Relaxed point defects in MgSnAsP (I212121)

Each is one defect in a periodic cell, named by the atoms that it adds and removes. Nearby atoms may have rearranged, and its site needn't be the most stable one. Unless it was free, the lattice is the bulk crystal's, which may come from another functional.

One interstitial Ar atom (ArAs12Mg12P12Sn12, charge +2), loosely relaxed in r2SCAN+rVV10:
49
Lattice="-2.967 -9.016 -5.8371 2.967 -9.016 5.8371 -11.8681 0 0" pbc="T T T"
P -7.375 -9.085 -5.791
Mg -2.772 -7.421 -4.636
Mg -8.835 -7.451 -4.472
Sn -11.902 -10.523 -4.427
Sn -5.778 -10.352 -4.321
As -4.014 -9.016 -3.075
As -10.391 -8.943 -3.016
As -1.521 -12.023 -2.924
As -1.535 -5.946 -2.93
As -7.34 -6.081 -2.812
As -7.074 -11.089 -1.973
Sn -5.665 -7.707 -1.666
Sn -11.927 -13.654 -1.563
Sn -11.925 -7.497 -1.504
Mg -8.974 -4.45 -1.486
Mg -9.418 -10.484 -1.272
Mg -2.89 -10.538 -1.275
Mg -2.928 -4.547 -1.275
Sn -5.781 -13.352 -1.145
P -7.016 -9.392 -0.338
P -1.483 -15.088 -0.066
P -4.418 -6.255 -0.136
P -10.341 -6.121 -0.076
P -7.488 -2.951 -0.052
P -7.384 -14.91 0.008
P -10.54 -12.252 0.003
P -1.431 -8.932 0.035
P -1.503 -2.997 0.109
P -4.195 -12.087 0.259
Mg -6.543 -5.145 0.586
Mg -0.124 -10.657 1.328
Sn -8.893 -13.507 1.446
Sn -9.092 -7.683 1.426
Mg 0.066 -4.542 1.372
Mg -5.748 -10.568 1.518
Sn -2.933 -7.508 1.479
Sn -2.779 -13.651 1.56
Ar -4.62 -4.173 2.025
As -7.423 -6.207 2.766
As -7.463 -11.933 2.897
As 1.296 -9.157 2.898
As -1.518 -5.854 2.947
As -1.368 -12.076 3.042
As -4.383 -8.991 3.004
Mg -5.856 -7.473 4.441
Mg -0.105 -7.476 4.42
Sn -2.921 -10.568 4.451
Sn -8.979 -10.522 4.463
P -7.351 -9.071 5.728

One interstitial Ar atom (ArAs12Mg12P12Sn12, charge -2), relaxed in r2SCAN+rVV10:
49
Lattice="-2.967 -9.016 -5.8371 2.967 -9.016 5.8371 -11.8681 0 0" pbc="T T T"
Mg -8.833 -7.56 -4.468
Mg -2.974 -7.534 -4.487
Sn -11.979 -10.578 -4.356
Sn -5.601 -10.247 -4.326
As -13.35 -6.027 -2.998
As -10.408 -9.045 -2.947
As -7.439 -6.042 -2.877
As -1.627 -12.05 -2.835
As -7.281 -11.892 -2.809
As -4.089 -8.896 -2.606
Mg -2.939 -4.459 -1.559
Sn -5.922 -13.566 -1.452
Sn -11.93 -13.555 -1.402
Mg -8.964 -10.548 -1.415
Sn -11.879 -7.521 -1.438
Sn -5.883 -7.513 -1.408
Mg -8.906 -4.538 -1.346
Mg -2.864 -10.563 -1.123
P -7.517 -8.947 -0.12
P -1.342 -2.987 -0.065
P -7.368 -15.051 -0.004
P -1.526 -15.048 0.001
P -4.451 -12.163 -0.001
P -10.381 -12.114 -0.006
P -10.386 -6.071 -0.002
P -4.449 -6.021 -0.007
Ar -4.456 -3.049 -0.005
P -10.384 -0.061 -0.002
P -4.431 -0.035 0.007
P -1.386 -8.946 0.112
P -7.565 -2.992 0.067
Mg -6.04 -10.563 1.122
Mg 0.004 -4.538 1.344
Sn -8.836 -13.555 1.395
Sn -2.976 -13.565 1.449
Mg 0.063 -10.552 1.4
Sn -8.89 -7.523 1.431
Sn -3.02 -7.512 1.401
Mg -5.966 -4.469 1.548
As -4.818 -8.89 2.594
As -7.277 -12.05 2.835
As -1.622 -11.883 2.8
As -10.364 -9.047 2.937
As -1.461 -6.046 2.875
As -7.419 -6.033 2.995
Sn -3.3 -10.233 4.332
Sn -8.794 -10.575 4.353
Mg -0.056 -7.556 4.464
Mg -5.923 -7.536 4.485

One interstitial Ar atom (ArAs12Mg12P12Sn12, charge -1, atomic moments summing to 0.5 μB), relaxed in r2SCAN+rVV10:
49
Lattice="-2.967 -9.016 -5.8371 2.967 -9.016 5.8371 -11.8681 0 0" pbc="T T T"
P -13.394 -9.065 -5.791
Mg -8.872 -7.523 -4.538
Sn -11.878 -10.54 -4.406
Sn -5.938 -10.476 -4.406
Mg -2.987 -7.48 -4.447
As -1.558 -12.066 -2.992
As -10.284 -9.053 -3.004
As -7.498 -6.001 -2.964
As -7.42 -11.926 -2.901
As -4.432 -8.987 -2.929
As -1.529 -6.026 -2.885
Mg -2.964 -10.535 -1.462
Sn -11.817 -7.572 -1.535
Sn -5.98 -7.497 -1.477
Sn -11.956 -13.518 -1.425
Mg -8.901 -10.507 -1.356
Mg -8.92 -4.508 -1.4
Sn -5.741 -13.338 -1.297
Mg -2.955 -4.541 -1.31
P -1.332 -9.151 -0.192
P -10.396 -6.09 -0.081
P -4.466 -6.121 -0.083
P -1.524 -14.963 0.048
P -10.374 -12.111 -0.029
P -7.439 -8.954 0.013
P -7.443 -2.974 -0.025
P -1.489 -2.954 0.025
P -7.364 -14.882 0.116
P -4.339 -11.855 0.185
Mg 0.034 -10.591 1.343
Sn -2.781 -7.667 1.296
Mg -0.004 -4.574 1.313
Mg -5.982 -4.489 1.332
Sn -8.986 -7.537 1.42
Sn -8.922 -13.525 1.488
Sn -2.952 -13.482 1.503
Mg -5.97 -10.436 1.467
As -7.423 -11.991 2.945
As 1.387 -9.04 2.92
As -7.545 -6.038 2.939
Ar -4.571 -5.995 2.933
As -1.415 -5.978 2.908
As -1.376 -12.047 2.965
As -4.435 -9.056 2.979
Sn -2.944 -10.56 4.396
Sn -8.941 -10.504 4.419
Mg 0 -7.456 4.435
Mg -5.948 -7.52 4.59
P -1.454 -9.059 5.779

One interstitial Ar atom (ArAs12Mg12P12Sn12, charge +1, atomic moments summing to 0.6 μB), loosely relaxed in r2SCAN+rVV10:
49
Lattice="-2.967 -9.016 -5.8371 2.967 -9.016 5.8371 -11.8681 0 0" pbc="T T T"
P -7.397 -9.079 -5.765
Mg -2.767 -7.409 -4.649
Sn -11.917 -10.525 -4.426
Sn -5.762 -10.386 -4.357
Mg -8.852 -7.452 -4.439
As -4.019 -9.008 -3.105
As -10.405 -8.956 -3.001
As -1.54 -12.018 -2.919
As -1.516 -5.951 -2.936
As -7.348 -6.072 -2.789
As -6.975 -11.141 -2.026
Sn -5.688 -7.74 -1.673
Sn -11.927 -13.612 -1.526
Sn -11.901 -7.48 -1.471
Mg -9.017 -4.475 -1.461
Mg -9.331 -10.522 -1.332
Mg -2.906 -10.529 -1.29
Mg -2.945 -4.565 -1.291
Sn -5.757 -13.387 -1.169
P -7.059 -9.43 -0.385
P -4.446 -6.272 -0.143
P -1.493 -15.055 -0.039
P -7.379 -14.912 0.019
P -10.535 -12.184 0.022
P -1.446 -8.934 0.028
P -10.356 -6.111 -0.023
P -7.502 -2.966 -0.047
P -1.491 -3.002 0.061
P -4.199 -12.089 0.248
Mg -6.591 -5.188 0.617
Sn -8.896 -13.482 1.434
Mg -0.087 -10.586 1.379
Sn -8.948 -7.74 1.369
Mg 0.055 -4.54 1.365
Mg -5.763 -10.555 1.479
Sn -2.942 -7.515 1.474
Sn -2.793 -13.629 1.583
Ar -4.664 -4.217 2.018
As -7.46 -6.152 2.842
As -7.441 -11.932 2.888
As 1.318 -9.081 2.926
As -1.496 -5.892 2.945
As -1.369 -12.052 3.046
As -4.404 -8.994 3.001
Sn -8.984 -10.507 4.42
Mg -5.867 -7.451 4.439
Sn -2.934 -10.563 4.468
Mg -0.087 -7.497 4.452
P -7.354 -9.074 5.719

One interstitial Ar atom (ArAs32Mg32P32Sn32), relaxed in r2SCAN+rVV10:
129
Lattice="-11.8681 0 11.6742 11.8681 0 11.6742 0 12.0213 11.6742" pbc="T T T"
As -1.418 0.03 2.924
Sn -2.957 1.505 4.406
Sn 2.972 1.502 4.4
Mg -0.004 4.509 4.479
P -4.446 0.048 5.839
P 1.507 0.054 5.853
P -1.48 2.959 5.852
Sn 0.019 1.511 7.282
As -4.415 2.993 8.744
As 1.569 3.012 8.733
As -7.456 0 8.764
As -1.491 0.001 8.762
As -1.512 5.999 8.768
Sn -5.935 4.495 10.21
Sn 0.058 4.514 10.204
Sn 5.942 4.515 10.246
Sn 0.012 10.522 10.244
Mg -8.888 1.513 10.316
Mg -2.966 1.484 10.283
Mg 2.989 1.511 10.308
Mg 8.911 1.509 10.3
Mg -2.943 7.526 10.293
Mg 2.976 7.531 10.317
P -1.377 2.973 11.594
P -4.4 5.918 11.577
P -7.418 3.066 11.695
P 4.46 3.061 11.686
P 1.503 5.967 11.676
P -1.479 9.079 11.684
Mg -5.926 1.506 13.046
Mg 5.946 1.509 13.041
Sn -2.834 4.399 13.02
Mg 0.015 7.518 13.033
Mg 0.05 1.479 13.057
Sn 2.978 4.515 13.128
As -7.366 0.01 14.603
As 4.498 0.014 14.597
As -4.435 2.934 14.6
As -10.46 2.967 14.609
As 1.455 3.011 14.607
As 7.388 3.003 14.603
As -7.561 6.015 14.607
Ar -4.637 6.01 14.604
As -1.395 6.026 14.599
As 4.501 6.024 14.6
As 1.455 9.013 14.592
As -4.442 9.091 14.604
Sn -2.939 1.462 16.083
Sn 2.974 1.506 16.077
Mg 5.942 4.512 16.148
Sn 2.974 7.519 16.078
Sn 8.909 7.518 16.081
Mg -5.932 10.531 16.148
Mg 5.947 10.522 16.149
Mg 0.048 10.556 16.13
Mg -5.97 4.486 16.229
Mg 0.011 4.517 16.153
Sn -2.838 7.637 16.185
P -4.44 0.036 17.531
P 1.5 0.054 17.526
P -7.426 2.935 17.545
P -1.47 2.948 17.514
P 4.461 2.956 17.513
P -10.414 6.064 17.539
P 1.493 6.067 17.523
P 7.425 6.062 17.52
P -7.414 8.962 17.507
P 4.463 8.97 17.513
P -4.398 6.118 17.63
P -1.374 9.064 17.604
Mg -8.885 4.536 18.869
Mg -2.937 4.503 18.897
Mg 2.97 4.503 18.87
Mg 8.904 4.509 18.884
Mg 2.988 10.52 18.88
Mg -2.969 10.55 18.906
Sn -5.914 1.496 18.971
Sn 0.014 1.506 18.963
Sn 5.936 1.493 18.952
Sn -5.932 7.539 19
Sn 0.054 7.522 19.001
Sn 5.939 7.514 18.96
Sn 11.861 7.519 18.978
As -4.404 3.019 20.438
As 1.53 3.015 20.439
As -1.509 6.019 20.434
As 4.41 6.003 20.422
As -10.34 9.026 20.435
As 7.46 9.02 20.435
As 4.426 12.018 20.438
As -7.454 6.016 20.452
As 1.567 9.033 20.467
As -4.412 9.052 20.46
Sn -0.005 4.51 21.906
Sn -5.928 10.546 21.931
Sn 0.017 10.523 21.924
Sn 5.951 10.528 21.913
Mg -2.963 7.522 21.982
Mg 2.981 7.496 21.994
P -1.485 3.058 23.349
P 1.462 5.964 23.339
P -1.481 9.072 23.348
P 4.437 9.09 23.336
P -10.368 11.976 23.349
P 1.512 11.977 23.347
P 7.428 11.992 23.343
P -4.439 5.968 23.356
P -7.408 9.079 23.361
P -4.435 11.986 23.365
Mg 0.001 1.498 24.692
Mg -5.924 7.522 24.715
Mg -0.003 7.52 24.711
Mg 5.888 7.537 24.655
Sn -2.959 4.511 24.8
Sn 2.887 4.481 24.784
Sn -8.892 10.529 24.802
Sn -2.952 10.525 24.802
Sn 2.97 10.529 24.808
Sn 8.924 10.565 24.796
As -1.437 6.021 26.274
As -4.478 9.017 26.272
As 1.408 9.051 26.267
As -1.409 12.01 26.274
Sn 2.884 7.546 27.774
Mg 0.003 10.53 27.85
P -1.481 8.97 29.202
Mg -2.958 10.518 30.566
Mg 2.983 10.516 30.55
As -1.508 12.02 32.111
